Relaxed crystal structures

Cd3ZnS4 (Pmn21), relaxed in HSE06:
{"group": "Pmn2_1", "cell": {"a": 8.162, "b": 7.068, "c": 6.653}, "sites": [["Zn", "2a", 0, 0.8305, 0], ["Cd", "2a", 0, 0.16, 0.4998], ["Cd", "4b", 0.2487, 0.331, 0.0015], ["S", "2a", 0, 0.8279, 0.3545], ["S", "2a", 0, 0.1455, 0.8832], ["S", "4b", 0.2621, 0.326, 0.3847]]}
